Relaxed structures from a DFT study of an adlayer of chd on Ir(211)

They can include metastable forms and reference structures, such as a clean host or a free molecule. Learned potentials proposed many of the starting structures, and made any amorphous part.

A slab (C30H40Ir120), relaxed in rev-vdW-DF2 with the first 60 atoms held:
190
Lattice="13.643 0 0 -2.7286 13.3674 0 0 0 27.5" pbc="T T F"
Ir 6.822 0 6
Ir -0.273 1.337 6
Ir 6.276 2.674 6
Ir -0.819 4.01 6
Ir 5.73 5.347 6
Ir -1.364 6.684 6
Ir 5.184 8.02 6
Ir -1.91 9.357 6
Ir 4.639 10.694 6
Ir -2.456 12.031 6
Ir 2.183 0.446 6.788
Ir 8.732 1.782 6.788
Ir 1.637 3.119 6.788
Ir 8.186 4.456 6.788
Ir 1.091 5.792 6.788
Ir 7.64 7.129 6.788
Ir 0.546 8.466 6.788
Ir 7.094 9.803 6.788
Ir 0 11.139 6.788
Ir 6.549 12.476 6.788
Ir 11.187 0.891 7.575
Ir 4.093 2.228 7.575
Ir 10.642 3.565 7.575
Ir 3.547 4.901 7.575
Ir 10.096 6.238 7.575
Ir 3.002 7.575 7.575
Ir 9.55 8.912 7.575
Ir 2.456 10.248 7.575
Ir 9.004 11.585 7.575
Ir 1.91 12.922 7.575
Ir 0 0 8.363
Ir 6.549 1.337 8.363
Ir -0.546 2.674 8.363
Ir 6.003 4.01 8.363
Ir -1.091 5.347 8.363
Ir 5.457 6.684 8.363
Ir -1.637 8.02 8.363
Ir 4.912 9.357 8.363
Ir -2.183 10.694 8.363
Ir 4.366 12.031 8.363
Ir 9.004 0.446 9.151
Ir 1.91 1.782 9.151
Ir 8.459 3.119 9.151
Ir 1.364 4.456 9.151
Ir 7.913 5.792 9.151
Ir 0.819 7.129 9.151
Ir 7.367 8.466 9.151
Ir 0.273 9.803 9.151
Ir 6.822 11.139 9.151
Ir -0.273 12.476 9.151
Ir 4.366 0.891 9.938
Ir 10.914 2.228 9.938
Ir 3.82 3.565 9.938
Ir 10.369 4.901 9.938
Ir 3.274 6.238 9.938
Ir 9.823 7.575 9.938
Ir 2.729 8.912 9.938
Ir 9.277 10.248 9.938
Ir 2.183 11.585 9.938
Ir 8.732 12.922 9.938
Ir 13.345 1.336 10.72
Ir 6.248 2.665 10.712
Ir 12.797 4.008 10.725
Ir 5.7 5.338 10.701
Ir 12.252 6.676 10.726
Ir 5.159 8.017 10.699
Ir 11.711 9.351 10.712
Ir 4.606 10.696 10.706
Ir 11.167 12.027 10.709
Ir 4.063 13.356 10.714
Ir 7.624 7.113 11.446
Ir 7.068 9.795 11.447
Ir 2.159 0.441 11.48
Ir 8.714 1.773 11.454
Ir 1.626 3.12 11.462
Ir 8.165 4.439 11.453
Ir 1.074 5.796 11.463
Ir 0.519 8.47 11.481
Ir -0.023 11.137 11.497
Ir 6.516 12.467 11.453
Ir 11.189 0.901 12.297
Ir 4.101 2.23 12.318
Ir 10.655 3.558 12.346
Ir 3.542 4.915 12.328
Ir 10.114 6.216 12.315
Ir 3.001 7.599 12.306
Ir 9.569 8.881 12.293
Ir 2.434 10.252 12.31
Ir 9.012 11.595 12.276
Ir 1.894 12.941 12.328
Ir 0 0.015 13.096
Ir 6.568 1.322 13.083
Ir -0.536 2.687 13.13
Ir 6.001 4.008 13.108
Ir -1.074 5.343 13.142
Ir 5.479 6.678 13.051
Ir 12.007 8.007 13.106
Ir 4.918 9.368 13.066
Ir 11.442 10.694 13.075
Ir 4.331 12.013 13.143
Ir 8.963 0.39 13.749
Ir 7.864 5.766 13.746
Ir 7.335 8.449 13.747
Ir 1.869 1.816 13.767
Ir 8.41 3.103 13.768
Ir 1.344 4.477 13.796
Ir 0.805 7.108 13.777
Ir 0.225 9.77 13.842
Ir 6.782 11.115 13.765
Ir -0.33 12.508 13.841
Ir 9.154 10.198 14.48
Ir 4.404 0.94 14.595
Ir 10.774 2.146 14.595
Ir 3.753 3.606 14.616
Ir 10.282 4.853 14.606
Ir 3.378 6.312 14.582
Ir 9.706 7.567 14.605
Ir 2.778 8.944 14.591
Ir 8.707 12.844 14.568
Ir 2.018 11.571 14.656
H 6.385 7.853 15.598
H 6.936 2.555 15.733
H 11.387 9.628 15.896
C -0.114 9.726 15.943
H 10.995 11.839 15.88
C -0.616 12.495 15.948
H 8.575 0.262 16.033
H -1.327 7.391 15.958
H 5.702 9.995 16.062
H 1.917 0.179 16.193
H 0.103 8.688 16.213
C 4.661 6.773 16.311
C 0.95 10.632 16.402
C 0.716 12.018 16.404
C 12.116 0.339 16.458
H 13.205 0.318 16.496
C 5.392 1.243 16.511
H 5.118 5.818 16.505
C 5.682 7.864 16.471
C 3.689 9.421 16.505
C -1.475 10.14 16.474
C -1.749 11.639 16.477
C 10.062 1.742 16.635
C 11.495 1.654 16.572
C 3.405 2.77 16.616
C 9.473 5.305 16.564
C 9.222 6.747 16.595
C 3.979 1.44 16.661
C 6.364 2.389 16.671
C 4.273 3.885 16.695
C 10.818 4.834 16.695
C 3.283 6.955 16.659
C 10.313 7.658 16.689
C 2.78 8.325 16.686
C 5.166 9.271 16.705
C 8.614 12.521 16.698
H 5.786 0.271 16.826
H 6.34 4.535 16.77
H 8.631 4.641 16.786
H 3.361 10.414 16.818
C 9.207 0.517 16.92
H 12.144 2.473 16.895
H 2.347 2.875 16.876
H -0.752 5.358 16.881
H 8.224 7.084 16.874
C 11.748 7.193 16.881
H 9.62 2.662 17.019
H 9.174 11.625 16.992
C 5.713 3.696 17.118
H 10.923 3.823 17.063
H 3.801 4.763 17.121
H 10.069 8.639 17.103
H 1.66 10.279 17.144
H 1.309 12.567 17.135
H 3.363 0.718 17.179
C 11.906 5.719 17.225
H 2.707 6.206 17.212
H 1.804 8.458 17.154
H 6.667 11.743 17.186
H 6.313 7.554 17.325
H 7.112 2.101 17.425
C 7.266 12.65 17.357
H -1.544 9.771 17.514
H -1.963 11.972 17.513
H 8.486 0.772 17.713
H -1.426 7.795 17.675
H 5.372 9.578 17.75
H 5.717 3.75 18.226
H 11.893 5.59 18.327
H 7.445 12.709 18.451

A slab (C30H40Ir120), relaxed in rev-vdW-DF2 with the first 60 atoms held:
190
Lattice="13.643 0 0 -2.7286 13.3674 0 0 0 27.5" pbc="T T F"
Ir 6.822 0 6
Ir -0.273 1.337 6
Ir 6.276 2.674 6
Ir -0.819 4.01 6
Ir 5.73 5.347 6
Ir -1.364 6.684 6
Ir 5.184 8.02 6
Ir -1.91 9.357 6
Ir 4.639 10.694 6
Ir -2.456 12.031 6
Ir 2.183 0.446 6.788
Ir 8.732 1.782 6.788
Ir 1.637 3.119 6.788
Ir 8.186 4.456 6.788
Ir 1.091 5.792 6.788
Ir 7.64 7.129 6.788
Ir 0.546 8.466 6.788
Ir 7.094 9.803 6.788
Ir 0 11.139 6.788
Ir 6.549 12.476 6.788
Ir 11.187 0.891 7.575
Ir 4.093 2.228 7.575
Ir 10.642 3.565 7.575
Ir 3.547 4.901 7.575
Ir 10.096 6.238 7.575
Ir 3.002 7.575 7.575
Ir 9.55 8.912 7.575
Ir 2.456 10.248 7.575
Ir 9.004 11.585 7.575
Ir 1.91 12.922 7.575
Ir 0 0 8.363
Ir 6.549 1.337 8.363
Ir -0.546 2.674 8.363
Ir 6.003 4.01 8.363
Ir -1.091 5.347 8.363
Ir 5.457 6.684 8.363
Ir -1.637 8.02 8.363
Ir 4.912 9.357 8.363
Ir -2.183 10.694 8.363
Ir 4.366 12.031 8.363
Ir 9.004 0.446 9.151
Ir 1.91 1.782 9.151
Ir 8.459 3.119 9.151
Ir 1.364 4.456 9.151
Ir 7.913 5.792 9.151
Ir 0.819 7.129 9.151
Ir 7.367 8.466 9.151
Ir 0.273 9.803 9.151
Ir 6.822 11.139 9.151
Ir -0.273 12.476 9.151
Ir 4.366 0.891 9.938
Ir 10.914 2.228 9.938
Ir 3.82 3.565 9.938
Ir 10.369 4.901 9.938
Ir 3.274 6.238 9.938
Ir 9.823 7.575 9.938
Ir 2.729 8.912 9.938
Ir 9.277 10.248 9.938
Ir 2.183 11.585 9.938
Ir 8.732 12.922 9.938
Ir 13.347 1.329 10.726
Ir 6.247 2.672 10.717
Ir 12.795 4.004 10.724
Ir 5.701 5.339 10.711
Ir 12.253 6.68 10.726
Ir 5.154 8.015 10.706
Ir 11.71 9.353 10.714
Ir 4.612 10.701 10.703
Ir 11.162 12.024 10.721
Ir 4.068 13.363 10.71
Ir 7.618 7.123 11.446
Ir 7.062 9.796 11.445
Ir 2.16 0.433 11.484
Ir 8.716 1.783 11.452
Ir 1.616 3.112 11.469
Ir 8.165 4.446 11.462
Ir 1.069 5.79 11.469
Ir 0.52 8.466 11.481
Ir -0.033 11.132 11.486
Ir 6.523 12.48 11.454
Ir 11.205 0.889 12.321
Ir 4.098 2.24 12.31
Ir 10.648 3.557 12.348
Ir 3.548 4.903 12.343
Ir 10.108 6.218 12.297
Ir 3 7.571 12.289
Ir 9.561 8.896 12.274
Ir 2.437 10.229 12.266
Ir 9.006 11.594 12.29
Ir 1.887 12.94 12.279
Ir 6.542 1.349 13.1
Ir -0.54 2.678 13.132
Ir 6.009 4.02 13.132
Ir -1.079 5.335 13.132
Ir 5.471 6.69 13.072
Ir -1.625 8.014 13.102
Ir 4.903 9.37 13.078
Ir 11.443 10.687 13.106
Ir 4.376 12.046 13.133
Ir -2.72 13.359 13.111
Ir 6.773 11.108 13.748
Ir 8.949 0.47 13.753
Ir 1.864 1.779 13.767
Ir 8.413 3.101 13.787
Ir 1.337 4.466 13.796
Ir 7.868 5.822 13.752
Ir 0.795 7.118 13.78
Ir 7.326 8.459 13.764
Ir 0.227 9.784 13.898
Ir -0.291 12.429 13.898
Ir 9.152 10.22 14.485
Ir 2.22 11.59 14.465
Ir 4.314 0.859 14.577
Ir 10.855 2.231 14.612
Ir 3.724 3.564 14.625
Ir 10.222 4.9 14.594
Ir 3.338 6.291 14.584
Ir 9.789 7.629 14.561
Ir 2.708 8.939 14.568
Ir 8.578 12.846 14.59
H 6.103 8.01 15.667
C -0.411 11.762 15.937
H 8.557 0.261 16.014
H 6.802 1.976 16.034
C -0.012 10.312 15.97
H 11.112 11.563 15.975
H 11.994 7.381 16.116
H 7.664 6.029 16.242
H 1.056 10.274 16.248
C 10.993 6.999 16.305
H 5.361 10.099 16.291
H 12.926 1.672 16.43
C 4.481 6.779 16.396
C 11.906 1.278 16.469
C 10.868 5.559 16.514
H 0.376 12.32 16.459
C 5.014 0.927 16.614
C 3.623 1.272 16.586
C 3.207 2.669 16.573
H 4.97 5.842 16.645
C 5.43 7.941 16.556
C 2.502 8.253 16.638
C 3.348 9.409 16.573
C -1.74 12.043 16.583
C 7.693 12.66 16.61
H -1.933 13.129 16.571
C 9.011 13.214 16.629
C 10.805 2.149 16.748
C 4.181 3.692 16.727
H 6.29 4.105 16.74
C 9.546 5.027 16.688
C 3.077 6.904 16.652
C 9.931 7.879 16.694
H 2.155 2.882 16.789
H 11.769 5 16.791
C 9.212 0.152 16.913
H 2.869 0.561 16.916
C 6.096 1.951 16.883
H 10.223 8.908 16.921
C 4.822 9.314 16.853
H 2.905 10.35 16.928
H 7.608 11.606 16.887
H -0.445 8.42 17.015
H 1.479 8.351 16.995
C -0.693 9.482 16.983
H 9.844 12.621 16.976
H 2.526 13.28 16.955
H 11.107 3.121 17.145
H 9.457 4.014 17.065
H 3.786 4.612 17.149
C 8.38 5.921 17.085
C 5.59 3.376 17.177
H 2.507 6.122 17.166
C 9.603 1.536 17.44
H 8.738 2.211 17.382
H 6.099 7.66 17.386
C 8.834 7.306 17.551
H 7.987 8.005 17.598
H 5.851 12.998 17.654
H 6.679 1.597 17.752
H 7.821 5.421 17.895
H 4.959 9.55 17.928
C -1.436 10.009 17.972
C -1.787 11.466 18.005
H 5.608 3.548 18.272
H 9.86 1.444 18.515
H 10.857 11.607 18.455
H 9.232 7.223 18.584
H -1.087 12.015 18.667
H -1.793 9.366 18.783

A slab (C36H48Ir120), relaxed in rev-vdW-DF2 with the first 60 atoms held:
204
Lattice="13.643 0 0 -2.7286 13.3674 0 0 0 27.5" pbc="T T F"
Ir 6.822 0 6
Ir -0.273 1.337 6
Ir 6.276 2.674 6
Ir -0.819 4.01 6
Ir 5.73 5.347 6
Ir -1.364 6.684 6
Ir 5.184 8.02 6
Ir -1.91 9.357 6
Ir 4.639 10.694 6
Ir -2.456 12.031 6
Ir 2.183 0.446 6.788
Ir 8.732 1.782 6.788
Ir 1.637 3.119 6.788
Ir 8.186 4.456 6.788
Ir 1.091 5.792 6.788
Ir 7.64 7.129 6.788
Ir 0.546 8.466 6.788
Ir 7.094 9.803 6.788
Ir 0 11.139 6.788
Ir 6.549 12.476 6.788
Ir 11.187 0.891 7.575
Ir 4.093 2.228 7.575
Ir 10.642 3.565 7.575
Ir 3.547 4.901 7.575
Ir 10.096 6.238 7.575
Ir 3.002 7.575 7.575
Ir 9.55 8.912 7.575
Ir 2.456 10.248 7.575
Ir 9.004 11.585 7.575
Ir 1.91 12.922 7.575
Ir 0 0 8.363
Ir 6.549 1.337 8.363
Ir -0.546 2.674 8.363
Ir 6.003 4.01 8.363
Ir -1.091 5.347 8.363
Ir 5.457 6.684 8.363
Ir -1.637 8.02 8.363
Ir 4.912 9.357 8.363
Ir -2.183 10.694 8.363
Ir 4.366 12.031 8.363
Ir 9.004 0.446 9.151
Ir 1.91 1.782 9.151
Ir 8.459 3.119 9.151
Ir 1.364 4.456 9.151
Ir 7.913 5.792 9.151
Ir 0.819 7.129 9.151
Ir 7.367 8.466 9.151
Ir 0.273 9.803 9.151
Ir 6.822 11.139 9.151
Ir -0.273 12.476 9.151
Ir 4.366 0.891 9.938
Ir 10.914 2.228 9.938
Ir 3.82 3.565 9.938
Ir 10.369 4.901 9.938
Ir 3.274 6.238 9.938
Ir 9.823 7.575 9.938
Ir 2.729 8.912 9.938
Ir 9.277 10.248 9.938
Ir 2.183 11.585 9.938
Ir 8.732 12.922 9.938
Ir 13.344 1.349 10.704
Ir 6.259 2.672 10.702
Ir 12.799 4.005 10.713
Ir 5.708 5.349 10.729
Ir 12.255 6.679 10.716
Ir 5.171 8.008 10.725
Ir 11.72 9.353 10.703
Ir 4.615 10.689 10.718
Ir 11.162 12.019 10.702
Ir 4.075 13.362 10.714
Ir 2.152 0.445 11.445
Ir 8.71 1.766 11.516
Ir 1.613 3.132 11.471
Ir 8.156 4.448 11.48
Ir 1.061 5.779 11.475
Ir 7.603 7.135 11.485
Ir 0.522 8.458 11.477
Ir 7.076 9.791 11.48
Ir -0.015 11.117 11.465
Ir 6.532 12.484 11.502
Ir 11.176 0.879 12.3
Ir 4.108 2.26 12.274
Ir 10.634 3.554 12.28
Ir 3.545 4.898 12.293
Ir 10.099 6.261 12.268
Ir 3.024 7.558 12.287
Ir 9.538 8.944 12.317
Ir 2.456 10.251 12.288
Ir 8.994 11.594 12.304
Ir 1.926 12.91 12.271
Ir 0.012 0.012 13.035
Ir 6.53 1.357 13.058
Ir 13.071 2.675 13.113
Ir 5.994 4.018 13.098
Ir 12.532 5.336 13.111
Ir 11.988 8.034 13.104
Ir 4.893 9.368 13.076
Ir -2.175 10.684 13.073
Ir 4.356 12.001 13.115
Ir 5.48 6.671 13.318
Ir 1.877 1.747 13.738
Ir 0.782 7.111 13.741
Ir -0.31 12.489 13.733
Ir 7.956 5.779 13.768
Ir 6.808 11.137 13.782
Ir 8.429 3.131 13.873
Ir 1.293 4.437 13.867
Ir 7.341 8.504 13.923
Ir 0.22 9.779 13.907
Ir 8.892 0.39 13.964
Ir 4.258 0.859 14.471
Ir 2.624 8.859 14.528
Ir 10.827 2.237 14.558
Ir 3.745 3.459 14.608
Ir 10.373 4.949 14.566
Ir 3.12 6.177 14.607
Ir 9.76 7.54 14.567
Ir 9.286 10.288 14.615
Ir 2.081 11.599 14.564
Ir 8.937 13.015 14.638
C 5.568 6.858 15.452
H 5.346 8.998 15.555
C 6.123 8.225 15.709
H -2.18 12.939 15.705
H 5.865 0.791 15.776
H 7.408 5.806 15.789
H 4.482 6.86 15.868
C 7.916 0.131 15.968
H 1.563 1.627 15.981
C 8.316 2.934 16.005
C 0.989 4.692 15.978
H 5.963 4.798 15.972
H 0.151 5.4 16.059
C 0.507 9.813 16.098
H 5.066 12.417 16.082
C 10.515 12.516 16.053
C 9.227 0.64 16.154
H 6.167 2.991 16.247
C 6.352 5.795 16.194
H -1.235 7.512 16.23
H 11.438 10.54 16.184
C 10.479 11.06 16.225
C 9.525 2.074 16.264
H -0.289 3.01 16.408
H 8.474 3.946 16.375
C 2.284 5.337 16.394
C 1.584 8.803 16.367
C 0.931 11.194 16.373
C 6.762 0.944 16.454
H 1.14 7.807 16.507
H -0.495 9.56 16.461
H 0.144 11.942 16.52
H 7.26 13.313 16.478
C 7.029 2.426 16.635
C 3.154 2.953 16.637
C 3.364 4.37 16.646
C 10.393 5.576 16.62
C 10.337 7.073 16.553
H 4.117 10.373 16.715
C 2.275 11.524 16.739
C 9.569 13.332 16.738
C 1.757 2.377 16.788
C 0.659 3.437 16.777
C 9.322 10.443 16.807
H 12.56 1.019 16.871
H 9.407 5.179 16.917
C 11.633 7.732 16.985
C 6.749 8.431 17.023
H 11.504 8.82 17.024
H 7.374 11.406 16.966
H 3.948 2.36 17.107
H 10.165 2.354 17.121
H 4.271 4.75 17.116
H 2.208 6.15 17.137
H 9.457 7.465 17.106
H 2.402 12.539 17.114
H 9.452 9.438 17.21
H 7.015 9.454 17.261
C 3.217 10.497 17.343
H 6.448 0.502 17.417
H 11.504 3.897 17.521
C 11.422 4.987 17.502
C 2.513 9.15 17.532
C 8.302 11.299 17.556
H 1.712 1.79 17.726
H 7.095 2.651 17.72
C 6.496 6.057 17.698
H 3.254 8.347 17.686
H 0.48 3.767 17.819
C 8.848 12.686 17.904
C 6.893 7.475 17.959
H 7.235 5.353 18.122
H 5.547 5.832 18.228
C 12.177 5.722 18.339
C 12.119 7.217 18.346
H 3.573 10.873 18.319
H 8.046 13.326 18.304
H 1.896 9.197 18.455
H 8.019 10.784 18.49
H -0.529 7.642 18.57
H 9.593 12.587 18.719
H 7.281 7.733 18.949
H -0.788 5.223 19.039
H 11.452 7.573 19.156

A slab (C36H48Ir120), relaxed in rev-vdW-DF2 with the first 60 atoms held:
204
Lattice="13.643 0 0 -2.7286 13.3674 0 0 0 27.5" pbc="T T F"
Ir 6.822 0 6
Ir -0.273 1.337 6
Ir 6.276 2.674 6
Ir -0.819 4.01 6
Ir 5.73 5.347 6
Ir -1.364 6.684 6
Ir 5.184 8.02 6
Ir -1.91 9.357 6
Ir 4.639 10.694 6
Ir -2.456 12.031 6
Ir 2.183 0.446 6.788
Ir 8.732 1.782 6.788
Ir 1.637 3.119 6.788
Ir 8.186 4.456 6.788
Ir 1.091 5.792 6.788
Ir 7.64 7.129 6.788
Ir 0.546 8.466 6.788
Ir 7.094 9.803 6.788
Ir 0 11.139 6.788
Ir 6.549 12.476 6.788
Ir 11.187 0.891 7.575
Ir 4.093 2.228 7.575
Ir 10.642 3.565 7.575
Ir 3.547 4.901 7.575
Ir 10.096 6.238 7.575
Ir 3.002 7.575 7.575
Ir 9.55 8.912 7.575
Ir 2.456 10.248 7.575
Ir 9.004 11.585 7.575
Ir 1.91 12.922 7.575
Ir 0 0 8.363
Ir 6.549 1.337 8.363
Ir -0.546 2.674 8.363
Ir 6.003 4.01 8.363
Ir -1.091 5.347 8.363
Ir 5.457 6.684 8.363
Ir -1.637 8.02 8.363
Ir 4.912 9.357 8.363
Ir -2.183 10.694 8.363
Ir 4.366 12.031 8.363
Ir 9.004 0.446 9.151
Ir 1.91 1.782 9.151
Ir 8.459 3.119 9.151
Ir 1.364 4.456 9.151
Ir 7.913 5.792 9.151
Ir 0.819 7.129 9.151
Ir 7.367 8.466 9.151
Ir 0.273 9.803 9.151
Ir 6.822 11.139 9.151
Ir -0.273 12.476 9.151
Ir 4.366 0.891 9.938
Ir 10.914 2.228 9.938
Ir 3.82 3.565 9.938
Ir 10.369 4.901 9.938
Ir 3.274 6.238 9.938
Ir 9.823 7.575 9.938
Ir 2.729 8.912 9.938
Ir 9.277 10.248 9.938
Ir 2.183 11.585 9.938
Ir 8.732 12.922 9.938
Ir 13.351 1.348 10.705
Ir 6.257 2.675 10.704
Ir 12.804 4.005 10.712
Ir 5.708 5.356 10.732
Ir 12.258 6.675 10.702
Ir 5.162 8.004 10.739
Ir 11.721 9.355 10.697
Ir 4.613 10.685 10.719
Ir 11.161 12.026 10.703
Ir 4.07 13.364 10.714
Ir 2.151 0.445 11.446
Ir 8.705 1.777 11.491
Ir 1.61 3.132 11.472
Ir 8.154 4.43 11.502
Ir 1.068 5.786 11.474
Ir 7.601 7.131 11.48
Ir 0.532 8.451 11.455
Ir 7.063 9.785 11.476
Ir -0.027 11.134 11.451
Ir 6.522 12.481 11.477
Ir 11.171 0.903 12.275
Ir 4.104 2.235 12.258
Ir 10.636 3.568 12.293
Ir 3.55 4.917 12.298
Ir 10.096 6.245 12.258
Ir 9.555 8.932 12.269
Ir 2.473 10.243 12.323
Ir 9.007 11.596 12.257
Ir 1.922 12.899 12.293
Ir 3.028 7.568 12.373
Ir 13.632 0.011 13.08
Ir 6.517 1.342 13.056
Ir 13.061 2.662 13.117
Ir 5.982 4.029 13.097
Ir 12.536 5.346 13.103
Ir 11.983 8.033 13.086
Ir 4.905 9.362 13.094
Ir 11.441 10.696 13.13
Ir 4.38 12.014 13.098
Ir 5.479 6.7 13.433
Ir 1.874 1.76 13.745
Ir 0.748 7.143 13.749
Ir 0.192 9.805 13.735
Ir 1.296 4.408 13.837
Ir 7.947 5.779 13.776
Ir 6.819 11.155 13.779
Ir -0.317 12.477 13.76
Ir 8.979 0.432 13.87
Ir 7.397 8.505 13.894
Ir 8.422 3.112 13.962
Ir 4.239 0.873 14.484
Ir 9.79 7.566 14.53
Ir 8.702 12.907 14.527
Ir 10.888 2.234 14.585
Ir 3.739 3.49 14.553
Ir 10.394 4.983 14.578
Ir 3.053 6.156 14.643
Ir 2.569 8.886 14.642
Ir 9.233 10.3 14.599
Ir 2.086 11.606 14.584
C 5.696 6.96 15.579
H 5.738 9.105 15.735
H 4.459 13.35 15.736
C 8.064 0.635 15.804
C 7.649 2.062 15.807
H 7.386 5.657 15.839
C 6.431 8.25 15.791
H -1.917 12.248 15.836
H 6.582 2.301 15.883
C 0.861 4.504 15.93
H -0.168 4.874 15.939
H 4.654 7.097 15.943
H 0.594 2.379 16.037
H -0.918 7.486 15.973
C 8.625 3.037 16.144
H 5.834 4.85 16.098
H 4.694 11.074 16.147
H 0.455 0.54 16.338
C 6.361 5.795 16.287
C 1.817 5.554 16.375
C 10.645 7.24 16.42
C 9.668 12.565 16.369
C 9.987 2.523 16.493
H -1.71 8.985 16.506
C 1.567 9.487 16.504
C 3.475 3.703 16.633
H 8.288 3.983 16.576
C 10.683 5.751 16.597
H 0.625 8.943 16.581
C 1.486 10.954 16.56
C 9.34 11.122 16.609
C -2.499 12.857 16.557
C 0.962 3.183 16.696
C 3.152 5.15 16.677
C 11.984 7.902 16.686
C 2.685 11.731 16.669
H 6.817 12.718 16.723
H 1.402 6.46 16.828
C 2.807 8.842 16.811
H 0.517 11.396 16.807
H 10.589 3.309 16.945
H 8.277 11.009 16.883
C 8.955 0.242 16.992
H 9.707 5.381 16.968
H 9.83 7.692 17.017
C 7.221 8.342 17.036
C 4.015 11.074 17.019
H 2.56 12.762 17.016
H 9.068 13.245 16.999
H 2.592 1.782 17.107
H 4.445 3.48 17.107
C 2.362 2.851 17.245
H 2.738 7.81 17.163
H 7.709 9.295 17.235
H 3.781 5.805 17.287
C 9.842 1.383 17.494
H 0.246 3.223 17.54
C 11.758 5.262 17.497
C 3.845 9.652 17.548
H 11.89 4.186 17.628
H 4.813 9.135 17.586
C 10.188 10.446 17.614
H 10.825 1.028 17.837
C 6.593 6.057 17.779
H 4.51 11.676 17.795
H 5.568 13.296 17.822
H 9.917 9.424 17.89
C 7.264 7.381 17.976
C -2.051 12.474 17.971
C -1.197 7.569 18.11
H -0.955 12.585 18.059
H 7.198 5.241 18.213
H 2.374 3.039 18.337
H 5.632 6.028 18.334
C -1.134 6.081 18.258
H -0.211 8.02 18.323
C 11.177 11.068 18.283
H 9.37 1.83 18.393
H 3.491 9.704 18.599
H -2.476 13.172 18.722
H 7.787 7.565 18.92
H 11.753 8.009 18.855
H -0.434 5.649 18.98
H -1.947 10.54 19.09
